Relaxed point defects in Sr11Pb4Ti10O35 (P1)

Each is one defect in a periodic cell, named by the atoms that it adds and removes. Nearby atoms may have rearranged, and its site needn't be the most stable one. Unless it was free, the lattice is the bulk crystal's, which may come from another functional.

One O vacancy (O69Pb8Sr22Ti20, charge +2), loosely relaxed in r2SCAN:
119
Lattice="-4.2853 4.3916 -10.2156 4.4636 -4.3246 -10.2675 -8.7839 -8.7511 0.0998" pbc="T T T"
O -5.961 -5.167 -18.522
O -2.452 -3.426 -18.546
O -1.568 -0.806 -18.547
Ti -8.592 -8.683 -18.352
O -6.851 -7.798 -18.394
Sr -4.173 -4.302 -16.782
Sr -0.717 -2.568 -16.686
Sr -7.708 -6.047 -16.587
O -5.049 -6.842 -16.506
O -3.287 -1.701 -16.543
O -8.629 -8.697 -16.437
O -2.6 -7.99 -14.164
O -0.91 -2.445 -14.167
O -2.525 0.76 -14.188
O -6.107 -9.504 -14.111
O -8.018 -6.174 -14.092
Pb 2.014 -3.477 -14.094
Pb -10.268 -5.22 -13.962
Pb -1.458 -5.219 -13.994
Pb -3.21 -1.586 -14.027
Sr 0.122 0.035 -14.013
Pb -5.12 -7.157 -13.928
Pb -7.04 -3.282 -13.939
O -3.484 -6.051 -12.3
O -0.851 -6.939 -12.195
Ti -7.754 -6.088 -12.154
Ti 1.019 -6.088 -12.19
O -6.04 -5.219 -12.216
O 0.016 -4.329 -12.205
O -2.62 -3.473 -12.188
O -5.217 -2.667 -12.174
Ti -0.762 -2.59 -12.201
O 0.927 -1.679 -12.161
Ti -6 -0.845 -12.191
O -4.319 -0.007 -12.183
Ti -2.49 0.92 -12.152
O -3.453 2.624 -12.205
O -5.232 -11.337 -12.108
Ti -6.058 -9.611 -12.119
O -4.348 -8.677 -12.117
O -6.957 -7.827 -12.09
Ti -2.538 -7.801 -12.131
O -8.709 -4.352 -12.118
Ti -9.546 -2.589 -12.06
O -1.699 -0.843 -12.119
O -9.595 -6.986 -12.024
O -7.834 -1.746 -12.033
Ti -4.293 -4.337 -11.907
O 0.891 -6.053 -10.252
Sr -3.437 -10.445 -10.162
O -6.052 -9.579 -10.171
O -2.61 -7.728 -10.222
O -7.77 -6.038 -10.169
Sr -1.614 -5.208 -10.171
Sr 1.852 -3.46 -10.247
O -9.611 -2.666 -10.156
O -0.834 -2.619 -10.231
Sr -3.386 -1.673 -10.186
O -6.001 -0.877 -10.202
Sr -8.648 0.028 -10.158
O -2.605 0.908 -10.225
Sr -5.142 1.773 -10.199
Sr -8.673 -8.716 -10.127
Sr -5.203 -7.01 -10.13
Sr -10.415 -5.228 -10.125
O -13.034 -4.359 -10.143
O -4.293 -4.399 -10.143
Sr -6.96 -3.447 -10.136
O -0.793 -6.95 -8.262
Ti 0.974 -6.067 -8.261
O 0.088 -4.327 -8.26
O -7.804 -1.718 -8.263
O 0.974 -1.707 -8.313
O -1.658 -0.835 -8.288
O -5.185 -11.331 -8.217
Ti -6.06 -9.599 -8.18
O -4.296 -8.7 -8.222
O -6.93 -7.834 -8.22
Ti -2.554 -7.818 -8.178
O -9.559 -6.962 -8.227
Ti -7.8 -6.086 -8.186
O -6.042 -5.206 -8.173
O -8.688 -4.339 -8.18
O -2.548 -3.466 -8.194
O -5.159 -2.602 -8.221
Ti -0.79 -2.587 -8.244
Ti -6.021 -0.853 -8.231
O -4.279 0.031 -8.22
Ti -2.524 0.909 -8.229
O -3.401 2.655 -8.242
O -3.425 -6.071 -8.144
Ti -9.566 -2.602 -8.149
Ti -4.297 -4.338 -8.04
Sr 1.843 -3.45 -6.484
Sr -8.681 -8.714 -6.363
Sr -5.219 -6.99 -6.397
Sr -10.426 -5.248 -6.352
Sr -1.626 -5.222 -6.384
Sr -6.965 -3.44 -6.387
Sr -3.404 -1.689 -6.413
O -2.475 -7.862 -6.267
O -0.734 -2.546 -6.302
O -6.065 -0.834 -6.283
O -2.468 0.912 -6.298
O -6.037 -9.57 -6.245
O -7.805 -6.104 -6.235
O -4.319 -4.3 -6.177
O -0.216 -0.098 -3.957
O -5.21 -6.931 -3.898
O -1.983 -5.335 -3.893
O -3.656 -1.739 -3.918
Pb -7.762 -6.03 -3.773
Pb -0.729 -2.523 -3.83
Sr -4.38 -4.359 -3.691
O -7.05 -7.873 -1.912
O -2.688 -3.511 -1.885
O -1.796 -0.877 -1.883
Ti -8.73 -8.733 -1.847
O -6.158 -5.24 -1.822

One Sr vacancy (O70Pb8Sr21Ti20, charge -2), loosely relaxed in r2SCAN:
119
Lattice="-4.2853 4.3916 -10.2156 4.4636 -4.3246 -10.2675 -8.7839 -8.7511 0.0998" pbc="T T T"
Sr -4.195 -4.291 -20.407
O -1.557 -0.808 -18.584
O -5.966 -5.193 -18.529
O -2.44 -3.426 -18.514
Ti 0.166 0.044 -18.472
O -6.854 -7.813 -18.381
Sr -4.199 -4.319 -16.654
Sr -0.682 -2.575 -16.695
Sr -7.735 -6.07 -16.618
O -5.06 -6.881 -16.488
O -6.854 -3.649 -16.491
O -3.09 -1.709 -16.537
O 0.128 0.067 -16.524
O -2.58 -7.912 -14.174
O -4.484 -4.368 -14.152
O -0.932 -2.459 -14.17
O -2.568 0.82 -14.206
O -6.224 -9.674 -14.1
O -7.992 -6.177 -14.105
Pb 2.006 -3.434 -14.096
Pb -6.708 -3.346 -14.085
Pb -3.251 -1.631 -14.118
Pb -5.006 -6.83 -14.007
Pb -10.264 -5.241 -13.961
Pb -1.49 -5.225 -14.037
O -6.229 -0.97 -14.023
Sr 0.096 0.02 -14.005
Ti -6.037 -9.571 -12.175
O -0.832 -6.967 -12.161
Ti -7.76 -6.099 -12.154
O -3.467 -6.097 -12.194
Ti 1.005 -6.085 -12.179
O 0.019 -4.336 -12.183
O -2.593 -3.445 -12.157
Ti -0.754 -2.588 -12.163
Ti -6.01 -0.838 -12.191
Ti -2.516 0.902 -12.158
O -3.464 2.632 -12.224
O -5.261 -11.355 -12.083
O -4.348 -8.714 -12.123
O -6.999 -7.861 -12.097
Ti -2.512 -7.812 -12.115
O -9.619 -6.979 -12.08
O -6.096 -5.249 -12.079
O -8.743 -4.359 -12.123
Ti -4.253 -4.302 -12.096
Ti -9.498 -2.595 -12.116
O 0.907 -1.692 -12.132
O -1.693 -0.822 -12.111
O -4.322 0.025 -12.119
O -5.234 -2.63 -12.043
O -7.866 -1.716 -11.987
Sr -3.43 -10.432 -10.18
O -6.065 -9.578 -10.164
O -2.585 -7.775 -10.205
Sr -5.153 -6.949 -10.166
O -7.873 -6.098 -10.17
O 0.884 -6.075 -10.237
O -4.255 -4.388 -10.189
Sr -6.888 -3.47 -10.165
Sr 1.84 -3.455 -10.241
O -9.633 -2.677 -10.15
O -0.838 -2.621 -10.219
Sr -3.403 -1.73 -10.182
O -6.04 -0.837 -10.156
O -2.584 0.962 -10.224
Sr -5.171 1.778 -10.19
Sr -8.667 -8.732 -10.127
Sr -10.42 -5.226 -10.133
Sr -1.653 -5.2 -10.125
O -13.011 -4.371 -10.132
O -4.304 -8.717 -8.251
O -6.062 -5.211 -8.268
O 0.137 -4.299 -8.269
O -5.175 -2.603 -8.258
O 0.977 -1.692 -8.337
O -1.652 -0.818 -8.323
O -5.187 -11.336 -8.218
Ti -6.051 -9.581 -8.218
O -6.925 -7.825 -8.209
O -9.563 -6.96 -8.169
O -0.769 -7.007 -8.236
Ti -7.782 -6.067 -8.21
O -3.478 -6.116 -8.188
Ti 0.918 -6.071 -8.189
O -8.689 -4.346 -8.189
O -2.569 -3.408 -8.208
Ti -9.577 -2.587 -8.181
Ti -0.788 -2.625 -8.171
O -7.809 -1.721 -8.233
Ti -6.031 -0.853 -8.243
O -4.27 0.021 -8.219
Ti -2.504 0.89 -8.233
O -3.404 2.652 -8.219
Ti -2.537 -7.783 -8.13
Ti -4.241 -4.349 -8.074
Sr 1.824 -3.448 -6.493
Sr -8.651 -8.696 -6.372
Sr -5.182 -6.969 -6.393
Sr -10.422 -5.224 -6.352
Sr -6.948 -3.451 -6.424
Sr -3.41 -1.724 -6.41
O -0.688 -2.36 -6.309
O -2.477 0.894 -6.286
O -6.032 -9.577 -6.233
O -7.759 -6.077 -6.24
O -4.502 -4.286 -6.226
O -6.021 -0.854 -6.248
O -0.211 -0.086 -3.96
O -5.355 -6.858 -3.89
Pb -0.728 -2.558 -3.878
O -3.66 -1.813 -3.917
Pb -7.682 -6.018 -3.77
Sr -4.321 -4.38 -3.738
Ti -8.738 -8.726 -1.86
O -7.075 -7.866 -1.906
O -2.688 -3.509 -1.871
O -1.795 -0.896 -1.866
O -6.179 -5.245 -1.824

One Ti vacancy (O70Pb8Sr22Ti19, charge -4), loosely relaxed in r2SCAN:
119
Lattice="-4.2853 4.3916 -10.2156 4.4636 -4.3246 -10.2675 -8.7839 -8.7511 0.0998" pbc="T T T"
O -1.554 -0.833 -18.557
O -5.96 -5.176 -18.493
Ti -8.595 -8.684 -18.415
O -2.48 -3.458 -18.45
O -6.856 -7.787 -18.34
Sr -0.732 -2.529 -16.696
Sr -7.76 -6.06 -16.623
Sr -4.216 -4.306 -16.647
O -3.319 -1.64 -16.586
O -8.661 -8.654 -16.399
O -5.069 -6.838 -16.446
O -2.545 0.901 -14.474
O -0.696 -2.632 -14.196
O -6.272 -9.672 -14.075
O -7.646 -6.195 -14.124
Pb -1.495 -5.108 -14.059
O -4.558 -4.446 -14.137
Pb -6.774 -3.455 -14.068
Pb 1.898 -3.349 -14.129
O -6.249 -0.989 -14.145
Pb -5.176 -6.816 -14.047
Sr 0.054 0.054 -13.969
Pb -3.197 -1.302 -13.872
Pb -10.551 -5.69 -13.773
Ti -2.522 -7.82 -12.21
Ti -7.776 -6.081 -12.189
O -3.429 -6.098 -12.158
Ti 1.003 -6.069 -12.217
O -2.589 -3.469 -12.204
Ti -9.55 -2.623 -12.181
Ti -0.753 -2.561 -12.179
Ti -6.086 -0.88 -12.219
O -1.628 -0.938 -12.235
O -4.425 -0.044 -12.221
O -3.479 2.745 -12.244
Ti -6.033 -9.548 -12.136
O -4.32 -8.717 -12.13
O -0.821 -7.004 -12.089
O -9.45 -6.893 -12.139
O 0.031 -4.397 -12.074
O -8.663 -4.311 -12.129
Ti -4.268 -4.319 -12.148
O -5.252 -2.64 -12.063
O -5.237 -11.314 -11.984
O -6.961 -7.853 -12.022
O -6.029 -5.247 -11.965
O -7.889 -1.694 -11.988
O 0.939 -1.709 -12.048
Sr -0.056 0.104 -10.352
Sr -10.494 -5.349 -10.259
Sr 1.855 -3.451 -10.288
Sr -3.38 -1.577 -10.313
Sr -5.038 1.751 -10.319
Sr -3.438 -10.455 -10.212
O -2.641 -7.776 -10.156
Sr -5.182 -6.955 -10.196
O 0.97 -6.165 -10.246
Sr -1.663 -5.203 -10.234
O -4.215 -4.352 -10.168
Sr -6.932 -3.48 -10.2
O -0.923 -2.593 -10.221
O -6.028 -0.809 -10.16
O -6.002 -9.523 -10.15
O -7.887 -6.053 -10.1
O -12.997 -4.395 -10.076
O -9.589 -2.716 -10.096
O -2.548 0.921 -10.038
O 0.093 -4.336 -8.374
O 0.946 -1.689 -8.392
O -5.196 -11.334 -8.252
O -0.81 -6.943 -8.273
Ti 0.962 -6.09 -8.286
Ti -6.091 -9.567 -8.213
O -4.297 -8.704 -8.158
O -6.925 -7.812 -8.199
Ti -2.565 -7.829 -8.249
Ti -7.828 -6.09 -8.197
O -6.052 -5.192 -8.23
Ti -4.295 -4.327 -8.182
O -2.536 -3.487 -8.16
Ti -9.565 -2.619 -8.21
O -5.156 -2.586 -8.238
Ti -0.81 -2.583 -8.248
O -7.794 -1.746 -8.224
O -1.68 -0.857 -8.182
Ti -6.04 -0.844 -8.239
O -4.306 0.042 -8.154
Ti -2.542 0.911 -8.235
O -9.543 -6.976 -8.061
O -3.441 -6.083 -8.138
O -8.694 -4.351 -8.07
O -3.395 2.666 -8.142
Sr 1.832 -3.458 -6.622
Sr -5.213 -6.983 -6.379
Sr -1.624 -5.22 -6.42
Sr -6.923 -3.452 -6.394
Sr -3.422 -1.717 -6.393
O -6.094 -9.617 -6.294
Sr -8.673 -8.738 -6.339
Sr -10.468 -5.218 -6.318
O -0.686 -2.616 -6.335
O -2.472 -7.841 -6.239
O -7.701 -6.088 -6.175
O -4.336 -4.305 -6.214
O -6.049 -0.88 -6.227
O -2.514 0.903 -6.164
O -0.096 0.085 -3.952
O -5.373 -6.746 -3.862
O -6.913 -3.657 -3.873
O -3.734 -1.77 -3.9
Pb -7.743 -6.079 -3.797
Sr -4.369 -4.336 -3.72
Pb -0.532 -2.717 -3.66
O -2.676 -3.523 -1.95
Ti -8.773 -8.686 -1.948
O -1.773 -0.89 -1.87
O -7.047 -7.843 -1.84
O -6.172 -5.246 -1.716
Sr -4.383 -4.365 0.036

One Pb vacancy (O70Pb7Sr22Ti20, charge -2), relaxed in r2SCAN:
119
Lattice="-4.2853 4.3916 -10.2156 4.4636 -4.3246 -10.2675 -8.7839 -8.7511 0.0998" pbc="T T T"
O -5.97 -5.179 -18.464
O -2.453 -3.418 -18.535
O -1.575 -0.798 -18.515
O -6.849 -7.802 -18.364
Ti -8.602 -8.685 -18.347
Sr -0.737 -2.595 -16.654
Sr -7.723 -6.031 -16.614
Sr -4.16 -4.306 -16.622
O -5.022 -6.87 -16.472
O -3.263 -1.706 -16.49
O -8.628 -8.656 -16.409
O -0.891 -2.313 -14.162
O -2.433 0.754 -14.164
O -6.202 -9.674 -14.096
O -7.966 -6.143 -14.094
O -4.533 -4.41 -14.133
Pb 1.997 -3.405 -14.118
Pb -3.247 -1.631 -14.101
O -6.215 -0.938 -14.124
Pb -5.02 -6.833 -14.014
Pb -10.271 -5.237 -13.952
Pb -6.774 -3.376 -14.017
Sr -8.652 -8.691 -13.902
Ti 0.933 -6.036 -12.325
Ti -0.759 -2.616 -12.301
Ti -6.031 -9.582 -12.177
Ti -2.503 -7.779 -12.224
O -0.789 -7.004 -12.177
O -3.481 -6.116 -12.154
Ti -4.224 -4.296 -12.202
O 0.076 -4.322 -12.198
Ti -6.02 -0.803 -12.157
Ti -2.501 0.889 -12.197
O -3.423 2.639 -12.187
O -4.345 -8.73 -12.081
O -6.981 -7.853 -12.082
Ti -7.757 -6.092 -12.131
O -6.096 -5.246 -12.055
O -8.748 -4.355 -12.095
O -2.582 -3.426 -12.134
Ti -9.53 -2.588 -12.122
O -5.237 -2.638 -12.108
O 0.905 -1.687 -12.119
O -4.299 0.005 -12.132
O -5.266 -11.361 -12.046
O -9.595 -6.981 -12.041
O -7.868 -1.717 -12.044
O -1.677 -0.83 -12.02
Sr -1.666 -5.198 -10.296
Sr 1.83 -3.456 -10.29
Sr 0.104 0.017 -10.254
Sr -3.427 -10.44 -10.209
O -2.554 -7.781 -10.189
Sr -5.149 -6.949 -10.206
O 0.871 -6.045 -10.204
O -4.274 -4.365 -10.189
Sr -6.889 -3.455 -10.194
O -0.803 -2.663 -10.185
Sr -3.418 -1.721 -10.229
O -6.024 -0.874 -10.21
O -2.584 0.975 -10.19
Sr -5.181 1.776 -10.224
O -6.087 -9.577 -10.138
O -7.857 -6.091 -10.138
Sr -10.43 -5.228 -10.147
O -13.025 -4.377 -10.1
O -9.633 -2.654 -10.135
Ti 0.951 -6.071 -8.308
Ti -0.799 -2.592 -8.283
O -7.814 -1.724 -8.268
O 0.963 -1.707 -8.264
O -1.666 -0.829 -8.297
Ti -2.54 0.907 -8.258
O -5.187 -11.325 -8.205
Ti -6.059 -9.583 -8.216
O -4.304 -8.699 -8.226
O -6.943 -7.835 -8.182
Ti -2.537 -7.823 -8.234
O -0.795 -6.954 -8.209
Ti -7.806 -6.089 -8.18
O -3.426 -6.078 -8.192
O -6.055 -5.217 -8.23
O -8.687 -4.341 -8.164
Ti -4.299 -4.337 -8.2
O 0.072 -4.33 -8.186
O -2.558 -3.456 -8.193
Ti -9.551 -2.599 -8.184
O -5.174 -2.605 -8.245
Ti -6.045 -0.846 -8.191
O -4.284 0.033 -8.234
O -3.417 2.659 -8.182
O -9.569 -6.957 -8.147
Sr 1.83 -3.456 -6.48
Sr -8.698 -8.731 -6.367
Sr -5.189 -6.969 -6.408
Sr -1.674 -5.205 -6.423
Sr -6.914 -3.423 -6.372
Sr -3.455 -1.703 -6.404
O -2.536 -7.83 -6.257
Sr -10.425 -5.226 -6.34
O -0.795 -2.518 -6.267
O -6.065 -0.851 -6.329
O -2.5 0.888 -6.272
O -6.021 -9.579 -6.216
O -7.771 -6.068 -6.216
O -4.339 -4.329 -6.224
O -5.382 -6.867 -3.884
O -7.06 -3.711 -3.877
O -3.333 -1.899 -3.918
O -0.241 -0.073 -3.947
Pb -7.743 -6.074 -3.771
Pb -0.883 -2.498 -3.85
Sr -4.354 -4.361 -3.723
O -7.085 -7.872 -1.882
Ti 0.025 -0.009 -1.941
O -6.174 -5.249 -1.808
O -2.672 -3.52 -1.843
O -1.785 -0.918 -1.82
Sr -4.373 -4.354 0.034

One interstitial O atom (O71Pb8Sr22Ti20, charge -2), loosely relaxed in r2SCAN:
121
Lattice="-4.2853 4.3916 -10.2156 4.4636 -4.3246 -10.2675 -8.7839 -8.7511 0.0998" pbc="T T T"
O -2.433 -3.467 -18.686
O -1.583 -0.8 -18.501
Ti 0.175 0.046 -18.467
O -6.85 -7.814 -18.355
O -5.978 -5.183 -18.411
Sr -4.195 -4.363 -16.652
Sr -0.68 -2.586 -16.676
Sr -7.736 -6.079 -16.597
O -3.134 -2.047 -16.599
O -5.019 -6.915 -16.465
O -8.623 -8.663 -16.403
O -4.216 0.03 -15.338
Pb -3.41 -1.645 -14.203
O -6.183 -9.736 -14.078
O -2.527 -7.704 -14.143
O -8.011 -6.16 -14.057
O -4.479 -4.469 -14.138
Pb 2.007 -3.405 -14.115
O -0.76 -2.417 -14.145
O -2.14 1.089 -14.079
Pb -5.004 -6.863 -13.998
Pb -10.289 -5.327 -13.992
Pb -1.559 -5.303 -14.045
Pb -6.803 -3.453 -13.991
Sr -8.62 -8.727 -13.895
O -4.31 0.036 -12.307
Ti 0.993 -6.056 -12.202
O 0.033 -4.327 -12.195
O -5.235 -2.629 -12.155
Ti -0.759 -2.584 -12.248
Ti -6.052 -0.848 -12.176
Ti -2.466 0.915 -12.197
O -3.427 2.686 -12.225
Ti -6.034 -9.604 -12.139
O -4.338 -8.704 -12.113
O -6.977 -7.855 -12.094
Ti -2.534 -7.835 -12.13
O -0.849 -6.94 -12.074
Ti -7.772 -6.117 -12.108
O -3.484 -6.09 -12.082
O -6.097 -5.241 -12.086
Ti -4.251 -4.312 -12.135
O -2.569 -3.475 -12.075
Ti -9.523 -2.618 -12.124
O 0.931 -1.686 -12.083
O -1.669 -0.806 -12.054
O -5.248 -11.32 -11.958
O -8.722 -4.338 -12.015
O -7.869 -1.713 -11.92
O -9.551 -6.955 -11.826
Sr -3.443 -10.469 -10.179
Sr 0.055 -8.687 -10.207
O -2.6 -7.845 -10.162
Sr -5.169 -6.951 -10.17
O 0.902 -6.007 -10.229
Sr -1.653 -5.193 -10.204
O -4.363 -4.334 -10.175
Sr -6.904 -3.475 -10.178
Sr 1.827 -3.457 -10.248
O -0.771 -2.659 -10.192
Sr -3.395 -1.719 -10.241
O -5.908 -0.906 -10.205
O -2.714 0.997 -10.223
Sr -5.176 1.784 -10.24
O -4.247 4.347 -10.191
O -6.071 -9.507 -10.109
Sr -8.657 -8.74 -10.132
O -7.717 -6.083 -10.098
Sr -10.448 -5.218 -10.133
O -9.671 -2.61 -10.101
O -1.67 -0.791 -8.456
O -0.804 -6.962 -8.252
O -7.799 -1.729 -8.268
O 0.979 -1.725 -8.26
Ti -2.536 0.891 -8.287
O -5.167 -11.322 -8.237
Ti -6.062 -9.6 -8.184
O -4.308 -8.702 -8.156
Ti -2.565 -7.832 -8.194
O -9.575 -6.949 -8.225
Ti -7.805 -6.1 -8.183
O -3.451 -6.091 -8.23
Ti 0.954 -6.096 -8.229
O -8.684 -4.346 -8.185
Ti -4.312 -4.33 -8.158
O -2.563 -3.465 -8.236
Ti -9.57 -2.612 -8.191
O -5.183 -2.613 -8.189
Ti -0.8 -2.586 -8.248
Ti -6.046 -0.839 -8.246
O -4.283 0.016 -8.179
O -3.42 2.658 -8.181
O -6.949 -7.846 -8.115
O -6.055 -5.222 -8.131
O 0.066 -4.347 -8.123
Sr -8.722 -8.686 -6.364
Sr -5.194 -6.977 -6.372
Sr -1.743 -5.229 -6.389
Sr -6.957 -3.463 -6.401
Sr 1.86 -3.459 -6.426
O -0.96 -2.232 -6.379
Sr -3.442 -1.703 -6.413
Sr -10.421 -5.244 -6.344
O -6.076 -0.835 -6.275
O -2.458 0.886 -6.297
O -6.013 -9.631 -6.195
O -2.528 -7.8 -6.235
O -7.842 -6.086 -6.188
O -4.297 -4.345 -6.206
Pb -0.786 -2.753 -3.98
O -3.75 -1.847 -3.893
O -8.883 -8.499 -3.833
O -5.328 -6.845 -3.841
O -2.119 -5.404 -3.833
Pb -7.823 -6.208 -3.741
Sr -4.414 -4.363 -3.683
Ti 0.035 -0.013 -1.972
O -1.803 -0.838 -1.873
O -7.083 -7.806 -1.82
O -6.153 -5.204 -1.835
O -2.687 -3.509 -1.84

One interstitial O atom (O71Pb8Sr22Ti20, charge -1, atomic moments summing to 0.9 μB), loosely relaxed in r2SCAN:
121
Lattice="-4.2853 4.3916 -10.2156 4.4636 -4.3246 -10.2675 -8.7839 -8.7511 0.0998" pbc="T T T"
O -2.427 -3.467 -18.693
Ti -3.32 -1.723 -18.456
O -1.583 -0.809 -18.474
Ti 0.177 0.039 -18.452
O -6.858 -7.822 -18.377
O -5.989 -5.184 -18.439
Sr -4.2 -4.382 -16.687
Sr -0.669 -2.612 -16.692
Sr -7.726 -6.091 -16.593
O -3.122 -2.111 -16.587
O -5.042 -6.932 -16.478
O -8.625 -8.656 -16.405
O -4.15 -0.123 -15.247
O -2.539 -7.719 -14.151
O -4.371 -4.102 -14.193
O -0.995 -2.368 -14.173
Pb -3.301 -1.883 -14.247
O -6.163 -9.652 -14.094
O -8.04 -6.166 -14.064
Pb 2.041 -3.416 -14.107
O -2.172 1.148 -14.071
Pb -10.298 -5.317 -13.999
Pb -1.574 -5.315 -14.047
Pb -6.766 -3.43 -13.995
Sr 0.135 0.017 -13.998
Pb -5.006 -6.977 -13.944
O -4.302 0.025 -12.273
Ti 0.996 -6.065 -12.217
O -3.438 -6.019 -12.165
O -6.052 -5.248 -12.19
O -0.032 -4.328 -12.223
Ti -0.772 -2.596 -12.162
O 0.923 -1.709 -12.156
Ti -6.046 -0.862 -12.175
Ti -2.461 0.902 -12.192
O -3.474 2.676 -12.197
Ti -6.048 -9.597 -12.142
O -4.378 -8.614 -12.145
O -7.004 -7.848 -12.101
Ti -2.522 -7.837 -12.114
O -0.832 -6.963 -12.071
Ti -7.786 -6.112 -12.128
Ti -4.274 -4.304 -12.079
O -2.623 -3.356 -12.077
Ti -9.518 -2.615 -12.13
O -5.303 -2.619 -12.107
O -5.226 -11.284 -11.987
O -8.685 -4.311 -12.029
O -1.633 -0.764 -12.038
O -7.9 -1.665 -11.925
O -9.559 -6.911 -11.828
Sr -3.44 -10.479 -10.171
Sr 0.068 -8.693 -10.204
O -2.634 -7.8 -10.184
Sr -5.179 -6.957 -10.154
O 0.908 -5.975 -10.217
Sr -1.649 -5.211 -10.184
O -4.359 -4.343 -10.187
Sr -6.924 -3.464 -10.167
Sr 1.855 -3.466 -10.238
O -0.766 -2.664 -10.213
Sr -3.41 -1.697 -10.212
O -5.93 -0.892 -10.193
O -2.69 0.985 -10.209
Sr -5.167 1.776 -10.232
O -4.289 4.355 -10.198
O -6.086 -9.517 -10.133
Sr -8.655 -8.723 -10.127
O -7.677 -6.053 -10.117
Sr -10.45 -5.213 -10.132
O -9.666 -2.617 -10.108
O -1.652 -0.818 -8.403
O -0.803 -6.97 -8.267
O -7.802 -1.738 -8.263
O 0.979 -1.741 -8.279
Ti -2.526 0.887 -8.281
O -5.172 -11.327 -8.232
Ti -6.061 -9.61 -8.185
O -4.315 -8.705 -8.176
Ti -2.568 -7.834 -8.185
O -9.561 -6.956 -8.243
Ti -7.801 -6.104 -8.188
O -3.446 -6.082 -8.221
O -8.687 -4.354 -8.193
O -2.551 -3.468 -8.239
Ti -9.572 -2.621 -8.197
O -5.173 -2.618 -8.199
Ti -0.789 -2.604 -8.213
Ti -6.039 -0.849 -8.247
O -4.27 0.009 -8.184
O -3.416 2.652 -8.183
O -6.948 -7.851 -8.139
O -6.043 -5.22 -8.124
O 0.072 -4.362 -8.106
Ti -4.31 -4.335 -8.115
Sr -8.709 -8.708 -6.362
Sr -5.208 -6.991 -6.367
Sr -1.725 -5.249 -6.373
Sr -6.967 -3.465 -6.401
Sr 1.858 -3.47 -6.413
Sr -3.423 -1.705 -6.403
O -2.54 -7.802 -6.256
Sr -10.417 -5.245 -6.349
O -0.887 -2.351 -6.34
O -6.067 -0.845 -6.282
O -2.437 0.874 -6.3
O -6.03 -9.632 -6.21
O -7.833 -6.098 -6.2
O -4.279 -4.334 -6.198
Pb -0.739 -2.835 -3.883
O -3.73 -1.836 -3.888
O -8.922 -8.504 -3.84
O -5.348 -6.822 -3.84
O -2.142 -5.355 -3.822
Pb -7.814 -6.207 -3.749
Sr -4.424 -4.358 -3.678
Ti 0.04 -0.015 -1.961
O -1.833 -0.789 -1.911
O -7.079 -7.83 -1.822
O -6.205 -5.211 -1.819
O -2.66 -3.469 -1.828
